Relaxed point defects in BaZn3S4 (P3121)

Each is one defect in a periodic cell, named by the atoms that it adds and removes. Nearby atoms may have rearranged, and its site needn't be the most stable one. Unless it was free, the lattice is the bulk crystal's, which may come from another functional.

Ba in place of one S atom (Ba10S35Zn27, charge +3, atomic moments summing to 0.5 μB), loosely relaxed in r2SCAN+rVV10:
72
Lattice="9.5025 5.4863 0 0 10.9725 0 0 0 15.429" pbc="T T T"
Ba 3.286 5.229 0.08
Ba 4.846 8.343 0.064
S 7.783 8.046 0.818
S 1.548 7.914 0.863
Zn 0.453 5.886 1.434
Zn 6.943 5.981 1.532
Zn 3.729 11.371 1.539
S 1.71 4.099 2.504
S 4.865 6.083 2.554
S 1.685 11.516 2.642
S 8.027 11.571 2.572
S 8.106 15.226 2.552
Zn 3.758 3.015 2.68
Zn 0.887 9.303 2.652
Zn 7.241 9.395 2.661
S 4.963 9.85 2.724
Zn 4.125 7.852 3.815
Zn 0.853 2.287 3.908
Zn 7.362 13.37 3.852
S 1.868 8.151 4.373
S 8.152 8.166 4.37
S 5.096 13.553 4.391
Ba 0.385 5.431 5.168
Ba 6.63 5.445 5.153
Ba 3.449 10.867 5.249
S 1.85 2.681 5.982
S 5.013 8.18 5.984
S 8.2 13.714 5.985
Zn 4.085 2.984 6.54
Zn 0.931 8.528 6.546
Zn 7.234 8.522 6.542
Zn 0.865 1.471 7.746
S 4.903 4.795 7.723
S 1.778 6.646 7.706
S 8.066 6.627 7.743
Zn 4.062 6.969 7.721
S 8.116 10.319 7.7
S 4.971 12.038 7.669
Zn 7.263 12.467 7.718
S 1.72 10.298 7.817
Zn 0.652 5.045 8.896
Zn 6.951 4.975 8.903
Zn 3.805 10.479 8.948
S 1.46 2.943 9.457
S 4.628 8.368 9.519
S 7.818 13.901 9.488
Ba 4.551 2.855 10.101
Ba 7.735 8.543 10.217
Ba 1.451 8.448 10.322
S 3.028 11.145 11.131
S 9.386 11.169 11.074
S 6.108 5.558 11.236
Zn 1.639 1.984 11.565
Zn 7.996 12.951 11.621
Zn 4.819 7.506 11.689
Zn 1.423 5.435 12.708
S 9.16 7.365 12.766
S 6.061 9.25 12.79
Zn 4.568 11.043 12.831
S 6.04 12.857 12.824
S 2.916 3.615 12.895
Zn 7.855 5.498 12.871
S 9.244 14.625 12.915
Zn 5.247 4.05 12.986
S 2.928 7.264 13.018
Zn 8.009 9.035 14.012
Zn 1.7 8.963 14.153
S 0.02 5.2 14.631
S 6.272 5.29 14.673
S 3.161 10.809 14.725
Ba 1.168 2.077 15.415
Ba 7.72 13.43 15.397

Ba in place of one S atom (Ba10S35Zn27, charge +1, atomic moments summing to 0.5 μB), loosely relaxed in r2SCAN+rVV10:
72
Lattice="9.5025 5.4863 0 0 10.9725 0 0 0 15.429" pbc="T T T"
Ba 1.244 2.114 0.071
Ba 3.247 5.279 0.129
Ba 4.794 8.408 0.117
Ba 7.456 13.318 0.079
S 7.788 8.028 0.843
S 1.488 7.898 0.882
Zn 4.271 11.681 1.265
Zn 0.417 5.857 1.505
Zn 6.945 5.962 1.533
Zn 4.217 3.025 2.256
S 1.726 4.184 2.52
S 4.882 6.106 2.571
Zn 0.944 9.41 2.623
S 1.863 11.537 2.6
S 8.122 15.219 2.559
Zn 7.199 9.361 2.719
S 7.995 11.55 2.655
S 4.96 9.825 2.767
Zn 0.943 2.298 3.794
Zn 4.153 7.885 3.822
Zn 7.319 13.363 3.886
S 8.213 8.127 4.375
S 1.876 8.163 4.359
S 5.074 13.627 4.378
Ba 0.418 5.419 5.138
Ba 6.629 5.441 5.137
Ba 3.474 10.907 5.193
S 1.851 2.675 5.972
S 5.025 8.179 6.02
S 8.219 13.717 6.003
Zn 4.094 2.996 6.487
Zn 0.962 8.51 6.504
Zn 7.265 8.504 6.506
Zn 0.878 1.464 7.718
S 4.907 4.79 7.734
S 1.787 6.646 7.731
Zn 4.077 6.967 7.749
S 8.112 10.303 7.705
S 4.972 12.046 7.672
Zn 7.265 12.464 7.71
S 8.072 6.616 7.762
S 1.728 10.283 7.796
Zn 0.646 5.038 8.897
Zn 6.945 4.973 8.927
Zn 3.8 10.474 8.929
S 1.425 2.926 9.472
S 7.795 13.887 9.498
S 4.611 8.367 9.552
Ba 4.513 2.862 10.101
Ba 7.725 8.523 10.248
Ba 1.415 8.466 10.347
S 3.003 11.149 11.087
S 9.354 11.159 11.066
S 6.095 5.553 11.245
Zn 1.613 1.967 11.601
Zn 7.947 12.926 11.638
Zn 4.802 7.495 11.735
Zn 1.366 5.437 12.738
S 9.155 7.33 12.816
S 6.049 9.236 12.807
S 5.958 12.828 12.782
S 2.879 3.624 12.891
Zn 7.839 5.468 12.912
Zn 4.479 10.997 12.861
Zn 5.214 4.033 13.032
S 2.875 7.252 12.999
S 9.141 14.543 12.951
Zn 7.988 8.999 14.075
Zn 1.6 8.931 14.185
S 3.023 10.742 14.65
S 9.454 10.704 14.641
S 6.241 5.313 14.666

Ba in place of one S atom (Ba10S35Zn27, charge -1, atomic moments summing to 0.5 μB), loosely relaxed in r2SCAN+rVV10:
72
Lattice="9.5025 5.4863 0 0 10.9725 0 0 0 15.429" pbc="T T T"
Ba 4.548 7.988 0.021
Zn 4.766 11.643 0.298
S 1.414 7.977 0.744
S 7.753 8.027 0.798
Zn 0.59 5.864 1.291
Zn 7.06 5.913 1.283
Ba 4.576 3.45 1.992
S 1.724 4.308 2.499
Zn 0.998 9.481 2.509
S 4.91 10.02 2.489
S 8.102 11.608 2.528
S 8.11 15.228 2.516
S 5.015 6.349 2.628
Zn 7.124 9.478 2.578
S 1.811 11.647 2.587
Zn 0.823 2.326 3.793
Zn 4.36 8.235 3.805
Zn 7.452 13.342 3.881
Zn 3.216 5.701 4.122
S 1.987 8.088 4.231
S 8.099 8.239 4.306
S 5.294 13.547 4.645
Ba 0.224 5.398 5.181
Ba 6.717 5.452 5.181
Ba 3.571 11.114 5.201
Zn 3.685 4.04 5.81
S 1.771 2.681 5.92
S 5.043 8.3 6.033
S 8.349 13.709 5.986
Zn 1.092 8.462 6.432
Zn 7.287 8.536 6.525
Zn 0.942 1.432 7.713
S 4.925 4.808 7.726
S 1.81 6.585 7.693
S 8.12 6.633 7.717
Zn 4.12 6.944 7.724
S 1.811 10.253 7.692
Zn 7.162 12.488 7.667
S 8.067 10.319 7.757
S 4.923 12.115 7.795
Zn 0.627 5.001 8.899
Zn 6.951 5.036 8.94
Zn 3.91 10.474 8.917
S 7.832 13.918 9.41
S 1.397 2.879 9.47
S 4.621 8.346 9.509
Ba 4.516 2.964 10.212
Ba 1.429 8.438 10.23
Ba 7.72 8.46 10.282
S 2.947 11.096 11.014
S 6.16 5.596 11.125
S 9.366 11.118 11.055
Zn 7.949 12.907 11.507
Zn 1.538 1.882 11.626
Zn 4.75 7.356 11.636
Zn 4.498 10.847 12.694
S 5.999 12.646 12.702
S 2.761 3.506 12.798
Zn 1.367 5.352 12.808
S 5.958 9.043 12.816
S 9.135 14.564 12.771
Zn 7.584 5.327 12.931
S 2.808 7.172 12.865
S 9.06 7.162 12.872
Zn 1.597 8.867 13.977
Zn 7.91 8.904 14.032
Zn 4.588 2.903 14.186
S 2.977 10.669 14.476
S 9.364 10.639 14.573
S 6.066 5.014 14.757
Ba 7.791 13.29 15.277
Ba 1.3 2.247 15.385

Ba in place of one S atom (Ba10S35Zn27, charge -3, atomic moments summing to 0.5 μB), loosely relaxed in r2SCAN+rVV10:
72
Lattice="9.5025 5.4863 0 0 10.9725 0 0 0 15.429" pbc="T T T"
Ba 4.592 8.05 0.03
Ba 1.472 2.5 0.072
Ba 7.898 13.336 0.053
Zn 3.796 4.841 0.541
S 1.409 8.377 0.698
S 4.851 13.237 0.776
S 7.775 8.033 0.857
Zn 3.737 11.291 1.348
Zn 6.959 5.937 1.434
Ba 1.59 5.911 2.269
S 4.876 6.212 2.583
Zn 0.826 9.577 2.578
S 1.755 11.656 2.574
Zn 3.608 3.397 2.71
Zn 7.173 9.429 2.69
S 4.872 9.806 2.672
S 8.054 11.568 2.683
S 8.031 15.276 2.656
Zn 1.132 2.766 3.632
Zn 7.164 13.319 3.803
Zn 4.092 7.948 3.933
S 1.773 8.296 4.341
S 8.065 8.183 4.404
S 5.014 13.672 4.409
Ba 6.494 5.442 5.194
Ba 3.454 11.139 5.248
Zn 3.234 4.497 5.282
Ba 0.066 5.363 5.384
S 1.689 2.655 5.958
S 8.12 13.684 6.006
S 4.898 8.299 6.095
Zn 0.855 8.52 6.54
Zn 7.171 8.523 6.535
Zn 0.838 1.47 7.707
S 8.038 6.653 7.746
S 4.872 4.822 7.789
S 1.699 6.647 7.775
Zn 4.043 6.922 7.789
S 1.714 10.282 7.786
S 4.863 12.129 7.802
Zn 7.103 12.507 7.768
S 7.959 10.306 7.895
Zn 0.574 5.038 8.999
Zn 6.835 5.101 8.957
Zn 3.861 10.497 8.951
S 1.383 2.903 9.505
S 7.797 13.967 9.475
S 4.607 8.384 9.552
Ba 4.537 2.998 10.214
Ba 7.752 8.435 10.349
Ba 1.428 8.482 10.3
S 3.02 11.144 11.111
S 6.188 5.681 11.194
S 9.389 11.156 11.173
Zn 7.98 12.963 11.57
Zn 1.617 1.956 11.661
Zn 4.778 7.462 11.706
S 2.859 3.621 12.797
Zn 4.619 10.983 12.799
S 6.064 12.775 12.811
S 9.174 14.644 12.797
Zn 7.738 5.476 12.91
S 2.819 7.326 12.905
S 9.187 7.284 12.946
S 6.047 9.147 12.871
Zn 1.404 5.455 12.988
Zn 1.658 9.139 13.981
Zn 4.813 3.345 14.065
Zn 8.02 9.025 14.131
S 3.096 10.853 14.532
S 6.25 5.186 14.693
S 9.462 10.694 14.756

Zn in place of one S atom (Ba9S35Zn28, charge +2), loosely relaxed in r2SCAN+rVV10:
72
Lattice="9.5025 5.4863 0 0 10.9725 0 0 0 15.429" pbc="T T T"
S 1.451 8.013 0.779
S 7.811 8.026 0.798
Zn 0.602 5.915 1.305
Zn 3.623 11.094 1.303
Zn 7.019 5.95 1.417
Zn 5.057 12.937 1.978
S 1.677 11.572 2.521
S 8.016 11.61 2.5
S 1.707 4.256 2.55
S 4.942 6.16 2.583
Zn 0.872 9.387 2.57
Zn 7.223 9.42 2.568
S 4.909 9.738 2.62
S 8.076 15.242 2.559
Zn 3.888 4.244 2.982
Zn 0.878 2.367 3.797
Zn 7.372 13.387 3.824
Zn 4.081 7.887 3.863
S 1.823 8.186 4.315
S 8.156 8.237 4.338
S 5.016 13.72 4.321
Ba 0.287 5.473 5.139
Ba 3.415 10.935 5.143
Ba 6.748 5.517 5.178
S 1.807 2.724 5.931
S 4.998 8.236 5.984
S 8.174 13.725 5.959
Zn 0.929 8.543 6.491
Zn 7.233 8.579 6.526
Zn 3.987 3.036 6.604
S 4.929 12.101 7.626
Zn 0.841 1.509 7.715
S 4.902 4.845 7.689
S 1.748 6.654 7.662
Zn 4.032 7.004 7.712
S 1.715 10.335 7.727
S 8.067 10.358 7.73
Zn 7.22 12.507 7.714
S 8.045 6.688 7.761
Zn 0.62 5.081 8.927
Zn 3.783 10.523 8.912
Zn 6.91 5.068 8.981
S 1.444 2.966 9.429
S 4.627 8.418 9.471
S 7.778 13.946 9.45
Ba 4.545 2.935 10.153
Ba 1.423 8.494 10.255
Ba 7.732 8.563 10.295
S 3.029 11.189 11.073
S 9.356 11.203 11.078
S 6.1 5.606 11.212
Zn 1.624 2.015 11.57
Zn 4.772 7.5 11.634
Zn 7.943 12.981 11.586
S 2.855 3.682 12.814
Zn 1.381 5.482 12.803
S 9.184 7.356 12.836
S 6.002 9.19 12.831
Zn 4.564 11.009 12.802
S 5.986 12.862 12.825
S 9.201 14.663 12.78
Zn 7.806 5.527 12.864
S 2.827 7.294 12.861
Zn 5.052 3.985 13.289
Zn 1.632 8.965 14.026
Zn 7.952 9.01 14.051
S 3.028 10.776 14.571
S 9.382 10.753 14.596
S 6.287 5.276 14.67
Ba 7.767 13.459 15.321
Ba 1.451 2.457 15.38
Ba 4.604 7.927 15.385

Zn in place of one S atom (Ba9S35Zn28, charge +4), loosely relaxed in r2SCAN+rVV10:
72
Lattice="9.5025 5.4863 0 0 10.9725 0 0 0 15.429" pbc="T T T"
S 7.833 8.008 0.74
S 1.543 8.139 0.783
Zn 0.836 5.962 1.175
Zn 3.156 10.546 1.294
Zn 7.016 5.964 1.414
S 1.713 4.304 2.527
Zn 7.383 9.286 2.531
S 4.898 9.731 2.549
S 7.993 11.616 2.495
S 4.944 6.209 2.611
Zn 0.826 9.418 2.644
S 1.641 11.618 2.571
S 8.085 15.291 2.572
Zn 5.711 11.795 2.772
Zn 3.909 4.255 2.903
Zn 0.866 2.438 3.802
Zn 7.477 13.518 3.874
Zn 4.038 7.81 3.993
S 5.019 13.549 3.968
S 1.798 8.205 4.343
S 8.159 8.252 4.388
Ba 0.287 5.502 5.175
Ba 6.729 5.534 5.212
Ba 3.308 10.95 5.215
S 1.764 2.737 5.937
S 4.979 8.289 6.016
S 8.154 13.76 6.006
Zn 0.908 8.562 6.552
Zn 7.197 8.612 6.602
Zn 3.77 3.064 6.908
S 4.89 12.13 7.613
S 4.901 4.857 7.69
S 1.759 6.672 7.663
S 8.062 10.392 7.75
Zn 7.178 12.521 7.749
Zn 0.796 1.53 7.767
S 8.012 6.709 7.786
Zn 4.033 7.018 7.753
S 1.681 10.363 7.775
Zn 3.777 10.547 8.935
Zn 0.628 5.122 8.95
Zn 6.907 5.072 9.017
S 1.503 3.013 9.409
S 4.649 8.453 9.466
S 7.774 13.955 9.465
Ba 4.595 2.912 10.203
Ba 1.426 8.493 10.264
Ba 7.744 8.588 10.294
S 3.034 11.2 11.089
S 9.371 11.214 11.1
S 6.077 5.62 11.255
Zn 1.654 2.05 11.559
Zn 4.771 7.55 11.608
Zn 7.95 12.987 11.598
Zn 4.631 11.049 12.747
S 2.878 3.687 12.842
Zn 1.429 5.486 12.784
S 9.203 7.4 12.818
S 6.023 9.222 12.826
S 9.204 14.704 12.758
Zn 7.826 5.577 12.867
S 2.843 7.323 12.85
S 6.022 12.897 12.876
Zn 5.091 4.066 13.195
Zn 1.666 9.04 13.921
Zn 7.988 9.066 14.006
S 3.053 10.82 14.526
S 9.418 10.809 14.595
S 6.317 5.25 14.694
Ba 4.659 7.844 15.288
Ba 7.85 13.536 15.317
Ba 1.452 2.452 15.367

Zn in place of one S atom (Ba9S35Zn28, charge -2), relaxed in r2SCAN+rVV10:
72
Lattice="9.5025 5.4863 0 0 10.9725 0 0 0 15.429" pbc="T T T"
Ba 1.475 2.678 0.137
Ba 4.497 7.909 0.084
S 1.352 8.22 0.727
S 4.725 13.394 0.677
S 7.799 7.984 0.828
Zn 6.951 5.846 1.24
Zn 3.839 11.314 1.292
Zn 0.781 6.002 1.466
S 4.923 5.894 2.401
Zn 0.905 9.614 2.528
S 4.884 9.741 2.517
S 8.07 11.618 2.493
S 1.855 11.731 2.529
Zn 4.359 3.621 2.571
Zn 7.139 9.424 2.637
S 8.106 15.312 2.565
Zn 2.5 5.176 2.875
Zn 2.196 2.816 3.618
Zn 7.418 13.369 3.796
S 8.177 8.298 4.354
S 1.622 8.511 4.42
S 5.187 13.516 4.417
Zn 3.296 6.802 4.522
Ba 6.612 5.545 5.043
Ba 0.226 5.462 5.1
Ba 3.56 10.811 5.106
S 1.896 2.76 5.939
S 4.885 8.104 5.949
S 8.104 13.769 6.023
Zn 7.171 8.584 6.391
Zn 4.091 3.084 6.485
Zn 0.803 8.645 6.553
Zn 0.874 1.555 7.667
S 4.911 4.858 7.737
S 1.701 6.7 7.695
S 8.071 6.721 7.672
S 4.899 12.154 7.721
Zn 7.181 12.504 7.722
Zn 4.018 7.012 7.772
S 8.005 10.343 7.752
S 1.717 10.382 7.787
Zn 0.578 5.094 8.912
Zn 6.963 5.1 8.881
Zn 3.765 10.585 8.954
S 1.426 2.988 9.46
S 4.595 8.47 9.517
S 7.782 13.96 9.46
Ba 4.565 3.056 10.263
Ba 1.417 8.522 10.275
Ba 7.735 8.527 10.307
S 6.204 5.742 11.058
S 3.024 11.225 11.101
S 9.353 11.211 11.095
Zn 1.608 2.032 11.643
Zn 7.955 13.004 11.605
Zn 4.771 7.492 11.682
S 2.838 3.715 12.816
Zn 7.748 5.546 12.796
S 6.008 12.807 12.813
S 9.17 14.697 12.756
Zn 1.344 5.519 12.884
S 2.794 7.345 12.874
S 9.194 7.356 12.916
S 5.995 9.147 12.884
Zn 4.564 10.978 12.851
Zn 4.817 3.516 14.019
Zn 1.61 9.104 14.028
Zn 7.953 8.997 14.151
S 6.218 5.284 14.513
S 3.002 10.864 14.542
S 9.361 10.793 14.647
Ba 7.806 13.451 15.399

Zn in place of one S atom (Ba9S35Zn28, charge -4), loosely relaxed in r2SCAN+rVV10:
72
Lattice="9.5025 5.4863 0 0 10.9725 0 0 0 15.429" pbc="T T T"
Ba 4.538 7.88 0.122
Ba 1.568 2.773 0.275
S 1.409 8.214 0.706
S 4.898 13.334 0.689
S 7.865 8.073 0.82
Zn 7.122 5.94 1.344
Zn 3.88 11.361 1.319
Zn 0.832 6.022 1.461
Zn 4.213 3.898 2.341
S 5.186 6.124 2.501
S 4.909 9.765 2.519
S 1.824 11.63 2.527
S 8.042 11.663 2.522
Zn 0.947 9.524 2.574
Zn 7.176 9.472 2.631
S 8.161 15.296 2.623
Zn 2.054 4.541 2.751
Zn 1.006 2.641 3.666
Zn 7.273 13.375 3.801
Zn 3.153 6.354 3.964
S 5.064 13.675 4.292
S 8.117 8.263 4.413
S 1.77 8.4 4.403
Ba 3.555 10.881 5.045
Ba 0.191 5.472 5.092
Ba 6.588 5.555 5.086
S 1.813 2.699 6.006
S 4.946 8.203 5.983
S 8.106 13.774 6.013
Zn 4.039 3.142 6.35
Zn 0.839 8.607 6.471
Zn 7.133 8.584 6.509
Zn 0.904 1.533 7.739
S 1.716 6.696 7.699
S 8.087 6.712 7.739
Zn 4.034 7.044 7.69
S 4.886 12.194 7.695
Zn 7.176 12.519 7.712
S 4.882 4.859 7.756
S 1.736 10.344 7.771
S 8.014 10.355 7.808
Zn 0.615 5.076 8.897
Zn 6.945 5.103 8.901
Zn 3.795 10.58 8.918
S 1.441 2.98 9.536
S 4.625 8.471 9.511
S 7.791 13.968 9.466
Ba 4.583 3.054 10.268
Ba 1.448 8.518 10.261
Ba 7.77 8.53 10.337
S 6.21 5.749 11.092
S 3.062 11.232 11.097
S 9.403 11.223 11.081
Zn 8.006 13.014 11.61
Zn 1.67 2.046 11.728
Zn 4.799 7.533 11.678
S 9.217 14.724 12.743
Zn 7.761 5.554 12.842
S 6.056 12.826 12.789
S 2.902 3.738 12.859
Zn 1.389 5.526 12.888
S 2.832 7.364 12.867
S 9.224 7.356 12.933
S 6.025 9.166 12.897
Zn 4.602 11.008 12.866
Zn 1.659 9.143 14.034
Zn 4.871 3.491 14.094
Zn 8.023 9.027 14.138
S 6.287 5.284 14.593
S 9.364 10.844 14.594
S 3.041 10.898 14.55
Ba 7.876 13.497 15.415

Zn in place of one S atom (Ba9S35Zn28, charge +3, atomic moments summing to 0.5 μB), loosely relaxed in r2SCAN+rVV10:
72
Lattice="9.5025 5.4863 0 0 10.9725 0 0 0 15.429" pbc="T T T"
S 1.447 8.046 0.773
S 7.79 8.021 0.77
Zn 0.66 5.928 1.218
Zn 3.563 11.066 1.281
Zn 7.001 5.95 1.409
Zn 5.59 12.073 2.382
S 1.704 4.284 2.512
S 1.7 11.607 2.514
S 7.96 11.624 2.514
S 4.931 6.172 2.601
Zn 7.278 9.327 2.574
Zn 0.891 9.421 2.562
S 4.923 9.739 2.64
S 8.111 15.292 2.566
Zn 3.897 4.22 2.951
Zn 0.902 2.395 3.788
Zn 4.047 7.822 3.943
Zn 7.461 13.497 3.867
S 5.036 13.605 4.133
S 1.805 8.207 4.321
S 8.187 8.245 4.366
Ba 0.293 5.488 5.162
Ba 6.756 5.536 5.187
Ba 3.359 10.925 5.182
S 1.823 2.739 5.916
S 4.997 8.26 5.996
S 8.179 13.756 5.995
Zn 0.934 8.563 6.523
Zn 3.977 3.023 6.621
Zn 7.223 8.604 6.553
S 4.912 4.837 7.648
S 4.922 12.096 7.603
Zn 0.821 1.537 7.72
S 1.756 6.669 7.66
Zn 4.036 6.998 7.715
S 8.075 10.378 7.728
Zn 7.204 12.509 7.725
S 8.026 6.711 7.771
S 1.693 10.363 7.751
Zn 0.619 5.114 8.937
Zn 3.772 10.525 8.916
Zn 6.905 5.069 8.982
S 1.439 2.993 9.419
S 7.766 13.953 9.448
S 4.619 8.421 9.463
Ba 4.535 2.929 10.135
Ba 1.411 8.502 10.257
Ba 7.712 8.593 10.286
S 3.018 11.198 11.068
S 9.345 11.219 11.078
S 6.056 5.611 11.218
Zn 1.607 2.025 11.555
Zn 4.737 7.521 11.626
Zn 7.933 12.994 11.583
S 2.829 3.691 12.809
Zn 1.371 5.493 12.794
S 9.155 7.377 12.812
S 5.971 9.204 12.826
Zn 4.568 11.043 12.781
S 5.981 12.896 12.822
S 9.176 14.697 12.776
Zn 7.774 5.556 12.864
S 2.803 7.318 12.869
Zn 5.042 4.047 13.192
Zn 1.605 8.997 14.011
Zn 7.924 9.03 14.019
S 3.029 10.801 14.554
S 9.343 10.78 14.58
S 6.254 5.274 14.675
Ba 1.407 2.455 15.341
Ba 7.76 13.508 15.311
Ba 4.583 7.912 15.368

Zn in place of one S atom (Ba9S35Zn28, charge +1, atomic moments summing to 0.5 μB), loosely relaxed in r2SCAN+rVV10:
72
Lattice="9.5025 5.4863 0 0 10.9725 0 0 0 15.429" pbc="T T T"
Ba 1.483 2.472 0.002
Ba 4.585 7.907 0.01
S 1.44 8.002 0.79
S 7.83 8.008 0.809
Zn 0.587 5.909 1.35
Zn 3.793 11.128 1.309
Zn 7.035 5.938 1.449
Zn 4.745 13.316 1.446
S 1.731 11.575 2.52
S 8.021 11.594 2.524
S 1.691 4.3 2.599
S 4.992 6.216 2.636
Zn 0.88 9.409 2.572
Zn 7.227 9.409 2.581
S 8.082 15.226 2.582
Zn 3.958 4.246 2.674
S 4.928 9.689 2.652
Zn 0.917 2.363 3.803
Zn 7.244 13.358 3.807
Zn 4.081 7.894 3.902
S 1.825 8.201 4.328
S 8.175 8.213 4.344
S 4.975 13.743 4.274
Ba 0.287 5.479 5.141
Ba 3.474 10.97 5.109
Ba 6.709 5.479 5.184
S 1.828 2.731 5.948
S 8.163 13.702 5.946
S 5.003 8.245 6.019
Zn 4.071 3.049 6.482
Zn 0.915 8.544 6.486
Zn 7.25 8.568 6.516
S 4.933 12.114 7.638
Zn 0.868 1.509 7.71
S 4.895 4.838 7.714
S 1.746 6.661 7.679
Zn 4.037 6.997 7.726
S 1.73 10.328 7.719
S 8.067 10.345 7.746
Zn 7.222 12.502 7.707
S 8.062 6.681 7.759
Zn 0.613 5.081 8.93
Zn 3.792 10.521 8.9
Zn 6.911 5.067 8.974
S 1.433 2.965 9.447
S 4.62 8.414 9.493
S 7.773 13.939 9.461
Ba 4.541 2.934 10.155
Ba 1.42 8.497 10.26
Ba 7.729 8.54 10.294
S 3.034 11.184 11.074
S 9.351 11.198 11.09
S 6.107 5.607 11.209
Zn 1.622 2.002 11.581
Zn 7.937 12.979 11.601
Zn 4.772 7.492 11.658
S 2.851 3.67 12.822
Zn 1.373 5.471 12.824
Zn 4.53 10.978 12.847
S 5.977 12.833 12.842
S 9.184 14.648 12.798
Zn 7.799 5.524 12.869
S 2.82 7.285 12.872
S 9.192 7.345 12.854
S 6.002 9.173 12.856
Zn 5.037 3.935 13.365
Zn 1.618 8.953 14.046
Zn 7.957 8.992 14.082
S 3.007 10.736 14.598
S 9.379 10.747 14.611
S 6.294 5.274 14.673
Ba 7.76 13.438 15.374

Zn in place of one S atom (Ba9S35Zn28, charge -1, atomic moments summing to 0.4 μB), relaxed in r2SCAN+rVV10:
72
Lattice="9.5025 5.4863 0 0 10.9725 0 0 0 15.429" pbc="T T T"
Ba 1.398 2.601 0.133
Ba 4.417 7.85 0.064
S 1.304 8.231 0.716
S 4.8 13.214 0.731
S 7.705 7.964 0.844
Zn 0.697 6.001 1.26
Zn 3.725 11.238 1.312
Zn 6.829 5.866 1.388
Zn 2.411 4.857 2.284
S 8.083 11.606 2.49
Zn 4.172 3.333 2.639
Zn 7.246 9.413 2.643
Zn 0.872 9.547 2.576
S 4.922 9.726 2.593
S 1.802 11.674 2.609
S 8.061 15.31 2.605
S 4.74 5.968 2.681
Zn 1.828 2.848 3.657
Zn 4.093 7.881 3.812
Zn 7.422 13.348 3.8
S 1.836 8.26 4.294
S 8.288 8.271 4.352
S 5.227 13.565 4.487
Ba 0.328 5.468 5.064
Ba 6.722 5.53 5.152
Ba 3.537 10.962 5.161
S 1.943 2.789 6.012
S 5.016 8.242 5.966
S 8.255 13.759 5.977
Zn 7.292 8.621 6.408
Zn 0.986 8.559 6.481
Zn 4.144 3.082 6.572
Zn 0.889 1.554 7.714
S 4.948 4.899 7.745
S 1.779 6.664 7.679
S 8.091 6.737 7.729
Zn 4.066 7.049 7.721
S 1.753 10.368 7.725
S 8.071 10.377 7.734
Zn 7.259 12.545 7.711
S 4.956 12.169 7.765
Zn 0.616 5.078 8.916
Zn 6.972 5.124 8.953
Zn 3.778 10.59 8.962
S 1.43 2.973 9.507
S 4.598 8.474 9.495
S 7.779 13.981 9.471
Ba 4.547 3.082 10.308
Ba 1.391 8.531 10.253
Ba 7.711 8.57 10.314
S 6.161 5.752 11.113
S 2.995 11.21 11.105
S 9.351 11.223 11.07
Zn 7.925 12.991 11.612
Zn 1.592 2.014 11.692
Zn 4.721 7.51 11.66
S 9.115 14.71 12.748
S 5.973 12.804 12.823
S 2.797 3.687 12.883
Zn 1.311 5.495 12.881
Zn 7.661 5.534 12.879
S 2.744 7.337 12.855
S 9.131 7.336 12.929
S 5.929 9.134 12.9
Zn 4.533 10.984 12.861
Zn 1.549 9.092 13.994
Zn 4.744 3.446 14.12
Zn 7.875 8.972 14.146
S 6.124 5.245 14.644
S 2.965 10.816 14.563
S 9.242 10.792 14.577
Ba 7.775 13.479 15.388

Zn in place of one S atom (Ba9S35Zn28, charge -3, atomic moments summing to 0.5 μB), relaxed in r2SCAN+rVV10:
72
Lattice="9.5025 5.4863 0 0 10.9725 0 0 0 15.429" pbc="T T T"
Ba 4.532 7.921 0.105
Ba 1.516 2.711 0.207
S 1.386 8.219 0.702
S 4.781 13.424 0.732
S 7.848 8.063 0.814
Zn 7.069 5.935 1.318
Zn 3.884 11.369 1.327
Zn 0.831 6.018 1.385
Zn 4.26 3.828 2.54
S 5.084 6.052 2.467
S 4.94 9.774 2.508
S 1.819 11.629 2.527
S 8.085 11.663 2.523
Zn 0.929 9.522 2.569
Zn 7.206 9.48 2.626
S 8.141 15.309 2.607
Zn 2.025 4.576 2.758
Zn 1.124 2.589 3.707
Zn 7.341 13.385 3.808
Zn 3.068 6.449 3.868
S 8.188 8.243 4.372
S 1.764 8.417 4.408
S 5.114 13.631 4.355
Ba 0.211 5.47 5.129
Ba 6.596 5.557 5.091
Ba 3.572 10.864 5.058
S 1.84 2.704 6.012
S 4.992 8.201 5.958
S 8.132 13.772 6.019
Zn 4.06 3.097 6.42
Zn 0.862 8.594 6.507
Zn 7.18 8.578 6.488
Zn 0.903 1.532 7.742
S 4.89 4.861 7.742
S 1.751 6.692 7.694
S 8.096 6.701 7.72
Zn 4.071 7.06 7.686
S 4.907 12.176 7.714
Zn 7.195 12.514 7.72
S 1.745 10.35 7.771
S 8.042 10.352 7.788
Zn 0.632 5.089 8.906
Zn 6.947 5.099 8.896
Zn 3.793 10.575 8.935
S 1.448 2.986 9.521
S 4.625 8.472 9.512
S 7.788 13.965 9.472
Ba 4.579 3.065 10.275
Ba 1.437 8.52 10.263
Ba 7.767 8.53 10.317
S 6.208 5.751 11.083
S 3.053 11.23 11.102
S 9.382 11.23 11.075
Zn 7.981 13.017 11.624
Zn 1.662 2.047 11.701
Zn 4.794 7.53 11.675
Zn 7.757 5.554 12.824
S 6.03 12.834 12.826
S 9.2 14.719 12.759
S 2.876 3.744 12.855
Zn 1.37 5.538 12.872
S 2.825 7.365 12.873
S 9.22 7.358 12.925
S 6.019 9.173 12.887
Zn 4.589 11.007 12.861
Zn 1.651 9.144 14.024
Zn 4.845 3.527 14.086
Zn 8.003 9.031 14.122
S 6.268 5.303 14.576
S 9.341 10.849 14.581
S 3.045 10.892 14.565
Ba 7.825 13.49 15.422
